Relaxed surfaces of OsCo7Pt24 (Pm-3m)

Miller indices refer to the conventional cell with roughly a = 7.8 Å. A slab's termination, or an adsorbate's site, needn't be the most stable one. Unless it was free, the lattice is the bulk crystal's, which may come from another functional.

A (111) slab (14 Co, 2 Os and 48 Pt atoms, net moment 35.6 μB), relaxed in r2SCAN with the first 32 atoms held:
64
Lattice="10.9671 0 0 5.4836 9.4978 0 0 0 21.1045" pbc="T T F"
Pt 4.105 0.822 5.949
Pt 6.863 0.822 5.949
Pt 2.739 3.142 5.95
Pt 8.228 3.142 5.95
Pt 4.141 5.529 5.944
Pt 6.826 5.529 5.944
Pt 1.406 0.782 5.967
Pt 9.561 0.782 5.967
Os 5.484 3.169 6.012
Co 10.967 3.159 5.981
Pt 9.615 5.57 5.967
Pt 12.319 5.57 5.967
Pt 5.484 7.872 5.972
Co 8.229 7.92 5.981
Pt 10.967 7.9 5.962
Co 13.706 7.92 5.981
Co 2.742 1.583 8.184
Pt 5.484 1.585 8.181
Co 8.225 1.583 8.184
Pt 10.967 1.581 8.187
Pt 4.115 3.956 8.181
Pt 6.853 3.956 8.181
Pt 9.6 3.963 8.184
Pt 12.335 3.963 8.184
Co 5.484 6.332 8.184
Pt 8.232 6.332 8.184
Co 10.967 6.332 8.184
Pt 13.702 6.332 8.184
Pt 6.853 8.707 8.187
Pt 9.6 8.701 8.184
Pt 12.335 8.701 8.184
Pt 15.082 8.707 8.187
Pt 2.737 0 10.393
Pt 8.231 0 10.393
Pt 4.11 2.384 10.401
Pt 6.858 2.384 10.401
Pt 9.602 2.369 10.399
Pt 12.332 2.369 10.399
Co 2.75 4.749 10.448
Co 8.217 4.749 10.448
Pt 10.967 4.746 10.393
Pt 5.484 4.751 10.406
Pt 4.117 7.133 10.392
Pt 6.85 7.133 10.392
Pt 9.592 7.113 10.402
Pt 12.342 7.113 10.402
Co 5.484 0.008 10.453
Os 10.967 0.004 10.48
Pt 1.361 0.779 12.644
Pt 4.142 0.779 12.613
Pt 6.825 0.779 12.613
Pt 9.606 0.779 12.644
Pt 2.748 3.201 12.615
Co 5.484 3.173 12.629
Pt 8.219 3.201 12.615
Co 10.967 3.186 12.627
Pt 4.084 5.529 12.622
Pt 6.884 5.529 12.622
Pt 9.591 5.529 12.636
Pt 12.343 5.529 12.636
Co 8.238 7.903 12.625
Pt 10.967 7.929 12.633
Co 13.696 7.903 12.625
Pt 5.484 7.923 12.655

A (111) slab (14 Co, 2 Os and 48 Pt atoms, net moment 35.4 μB), relaxed in r2SCAN with the first 32 atoms held:
64
Lattice="10.9671 0 0 5.4836 9.4978 0 0 0 21.1045" pbc="T T F"
Pt 5.484 7.927 5.945
Pt 1.354 0.775 5.957
Pt 4.144 0.772 5.978
Pt 6.823 0.772 5.978
Pt 9.613 0.775 5.957
Pt 2.745 3.202 5.98
Co 5.484 3.171 5.953
Pt 8.222 3.202 5.98
Co 10.967 3.183 5.961
Pt 4.081 5.524 5.972
Pt 6.886 5.524 5.972
Pt 9.589 5.53 5.957
Pt 12.345 5.53 5.957
Co 8.236 7.902 5.96
Pt 10.967 7.927 5.954
Co 13.698 7.902 5.96
Os 0 0 8.182
Pt 2.738 0 8.182
Co 5.484 0 8.182
Pt 8.229 0 8.182
Pt 1.369 2.371 8.182
Pt 4.116 2.376 8.177
Pt 6.851 2.376 8.177
Pt 9.598 2.371 8.182
Co 2.742 4.749 8.182
Pt 5.484 4.745 8.177
Co 8.225 4.749 8.182
Pt 10.967 4.753 8.187
Pt 4.115 7.127 8.182
Pt 6.853 7.127 8.182
Pt 9.6 7.121 8.187
Pt 12.335 7.121 8.187
Pt 5.484 1.571 10.375
Pt 10.967 1.584 10.406
Pt 4.097 3.959 10.384
Pt 6.87 3.959 10.384
Pt 9.599 3.966 10.392
Pt 12.335 3.966 10.392
Pt 8.226 6.334 10.4
Pt 13.708 6.334 10.4
Pt 6.848 8.704 10.394
Pt 9.595 8.701 10.405
Pt 12.339 8.701 10.405
Pt 15.087 8.704 10.394
Co 2.739 1.582 10.472
Co 8.228 1.582 10.472
Co 5.484 6.32 10.466
Co 10.967 6.339 10.47
Os 5.484 3.168 12.549
Pt 1.406 0.776 12.634
Pt 4.111 0.828 12.642
Pt 6.856 0.828 12.642
Pt 9.561 0.776 12.634
Pt 2.738 3.147 12.643
Pt 8.229 3.147 12.643
Co 10.967 3.16 12.601
Pt 4.14 5.522 12.648
Pt 6.827 5.522 12.648
Pt 9.611 5.569 12.63
Pt 12.323 5.569 12.63
Pt 5.484 7.874 12.629
Co 8.226 7.918 12.612
Pt 10.967 7.903 12.636
Co 13.708 7.918 12.612

A (111) slab with H2O added as an adsorbate (14 Co, 2 H, 1 O, 2 Os and 48 Pt atoms, net moment 32.4 μB), relaxed in r2SCAN with the first 32 atoms held:
67
Lattice="10.9671 0 0 5.4836 9.4978 0 0 0 21.1045" pbc="T T F"
Pt 5.484 7.927 5.945
Pt 1.354 0.775 5.957
Pt 4.144 0.772 5.978
Pt 6.823 0.772 5.978
Pt 9.613 0.775 5.957
Pt 2.745 3.202 5.98
Co 5.484 3.171 5.953
Pt 8.222 3.202 5.98
Co 10.967 3.183 5.961
Pt 4.081 5.524 5.972
Pt 6.886 5.524 5.972
Pt 9.589 5.53 5.957
Pt 12.345 5.53 5.957
Co 8.236 7.902 5.96
Pt 10.967 7.927 5.954
Co 13.698 7.902 5.96
Os 0 0 8.182
Pt 2.738 0 8.182
Co 5.484 0 8.182
Pt 8.229 0 8.182
Pt 1.369 2.371 8.182
Pt 4.116 2.376 8.177
Pt 6.851 2.376 8.177
Pt 9.598 2.371 8.182
Co 2.742 4.749 8.182
Pt 5.484 4.745 8.177
Co 8.225 4.749 8.182
Pt 10.967 4.753 8.187
Pt 4.115 7.127 8.182
Pt 6.853 7.127 8.182
Pt 9.6 7.121 8.187
Pt 12.335 7.121 8.187
Pt 5.484 1.575 10.393
Pt 10.967 1.58 10.399
Pt 4.104 3.959 10.385
Pt 6.864 3.959 10.384
Pt 9.6 3.961 10.396
Pt 12.335 3.961 10.397
Pt 8.23 6.329 10.393
Pt 13.705 6.329 10.393
Pt 6.85 8.701 10.393
Pt 9.598 8.7 10.396
Pt 12.337 8.699 10.397
Pt 15.085 8.701 10.393
Co 2.74 1.581 10.465
Co 8.227 1.58 10.466
Co 5.484 6.321 10.462
Co 10.967 6.332 10.467
Pt 1.396 0.788 12.635
Pt 4.096 0.8 12.636
Pt 6.872 0.8 12.636
Pt 9.572 0.788 12.636
Pt 2.746 3.141 12.636
Pt 8.221 3.141 12.636
Os 5.484 3.173 12.582
Co 10.967 3.16 12.628
Pt 4.133 5.539 12.634
Pt 6.835 5.539 12.634
Pt 9.616 5.556 12.633
Pt 12.318 5.556 12.633
Pt 5.484 7.879 12.628
Co 8.227 7.917 12.607
Pt 10.967 7.892 12.631
Co 13.707 7.917 12.608
O 5.485 3.116 14.799
H 4.731 2.544 15.004
H 6.278 2.6 15.006

A (111) slab with H2O added as an adsorbate (14 Co, 2 H, 1 O, 2 Os and 48 Pt atoms, net moment 34.9 μB), relaxed in r2SCAN with the first 32 atoms held:
67
Lattice="10.9671 0 0 5.4836 9.4978 0 0 0 21.1045" pbc="T T F"
Pt 4.105 0.822 5.949
Pt 6.863 0.822 5.949
Pt 2.739 3.142 5.95
Pt 8.228 3.142 5.95
Pt 4.141 5.529 5.944
Pt 6.826 5.529 5.944
Pt 1.406 0.782 5.967
Pt 9.561 0.782 5.967
Os 5.484 3.169 6.012
Co 10.967 3.159 5.981
Pt 9.615 5.57 5.967
Pt 12.319 5.57 5.967
Pt 5.484 7.872 5.972
Co 8.229 7.92 5.981
Pt 10.967 7.9 5.962
Co 13.706 7.92 5.981
Co 2.742 1.583 8.184
Pt 5.484 1.585 8.181
Co 8.225 1.583 8.184
Pt 10.967 1.581 8.187
Pt 4.115 3.956 8.181
Pt 6.853 3.956 8.181
Pt 9.6 3.963 8.184
Pt 12.335 3.963 8.184
Co 5.484 6.332 8.184
Pt 8.232 6.332 8.184
Co 10.967 6.332 8.184
Pt 13.702 6.332 8.184
Pt 6.853 8.707 8.187
Pt 9.6 8.701 8.184
Pt 12.335 8.701 8.184
Pt 15.082 8.707 8.187
Pt 8.218 0.001 10.388
Pt 1.369 2.371 10.391
Pt 4.108 2.387 10.391
Pt 6.856 2.386 10.395
Pt 9.601 2.372 10.395
Co 2.754 4.749 10.444
Pt 5.481 4.754 10.399
Co 8.216 4.753 10.446
Pt 10.97 4.75 10.389
Pt 4.118 7.132 10.386
Pt 6.856 7.138 10.409
Pt 9.585 7.112 10.419
Pt 12.344 7.105 10.393
Pt 8.235 9.493 10.408
Os 0.002 0.005 10.478
Co 10.967 9.48 10.452
Pt 1.348 0.798 12.635
Pt 4.159 0.803 12.614
Pt 6.834 0.791 12.621
Pt 9.599 0.787 12.638
Pt 2.75 3.203 12.611
Co 5.484 3.177 12.626
Pt 8.218 3.19 12.619
Co 10.971 3.186 12.627
Pt 4.08 5.532 12.62
Pt 6.877 5.505 12.617
Pt 9.596 5.501 12.631
Pt 12.343 5.527 12.634
Pt 5.46 7.931 12.645
Pt 10.995 7.949 12.622
Co 13.695 7.904 12.624
Co 8.231 7.908 12.738
O 8.348 7.877 14.863
H 9.201 8.296 15.048
H 8.465 6.942 15.085

A (111) slab with NH3 added as an adsorbate (14 Co, 3 H, 1 N, 2 Os and 48 Pt atoms, net moment 32.3 μB), relaxed in r2SCAN with the first 32 atoms held:
68
Lattice="10.9671 0 0 5.4836 9.4978 0 0 0 21.1045" pbc="T T F"
Pt 5.484 7.927 5.945
Pt 1.354 0.775 5.957
Pt 4.144 0.772 5.978
Pt 6.823 0.772 5.978
Pt 9.613 0.775 5.957
Pt 2.745 3.202 5.98
Co 5.484 3.171 5.953
Pt 8.222 3.202 5.98
Co 10.967 3.183 5.961
Pt 4.081 5.524 5.972
Pt 6.886 5.524 5.972
Pt 9.589 5.53 5.957
Pt 12.345 5.53 5.957
Co 8.236 7.902 5.96
Pt 10.967 7.927 5.954
Co 13.698 7.902 5.96
Os 0 0 8.182
Pt 2.738 0 8.182
Co 5.484 0 8.182
Pt 8.229 0 8.182
Pt 1.369 2.371 8.182
Pt 4.116 2.376 8.177
Pt 6.851 2.376 8.177
Pt 9.598 2.371 8.182
Co 2.742 4.749 8.182
Pt 5.484 4.745 8.177
Co 8.225 4.749 8.182
Pt 10.967 4.753 8.187
Pt 4.115 7.127 8.182
Pt 6.853 7.127 8.182
Pt 9.6 7.121 8.187
Pt 12.335 7.121 8.187
Pt 5.484 1.579 10.394
Pt 10.967 1.581 10.399
Pt 4.107 3.959 10.386
Pt 6.861 3.959 10.386
Pt 9.599 3.962 10.396
Pt 12.335 3.962 10.396
Pt 8.23 6.328 10.394
Pt 13.705 6.328 10.393
Pt 6.849 8.701 10.393
Pt 9.597 8.7 10.399
Pt 12.337 8.7 10.399
Pt 15.085 8.701 10.393
Co 2.742 1.581 10.461
Co 8.225 1.581 10.461
Co 5.484 6.322 10.457
Co 10.967 6.333 10.466
Pt 1.396 0.789 12.634
Pt 4.096 0.801 12.632
Pt 6.871 0.801 12.632
Pt 9.571 0.789 12.634
Pt 2.745 3.141 12.631
Pt 8.223 3.141 12.632
Os 5.484 3.17 12.612
Co 10.967 3.162 12.626
Pt 4.133 5.544 12.635
Pt 6.834 5.544 12.634
Pt 9.617 5.558 12.635
Pt 12.318 5.558 12.634
Pt 5.484 7.88 12.63
Co 8.226 7.918 12.609
Pt 10.967 7.891 12.631
Co 13.709 7.917 12.609
N 5.482 3.165 14.765
H 5.434 2.212 15.108
H 6.329 3.6 15.113
H 4.681 3.682 15.112
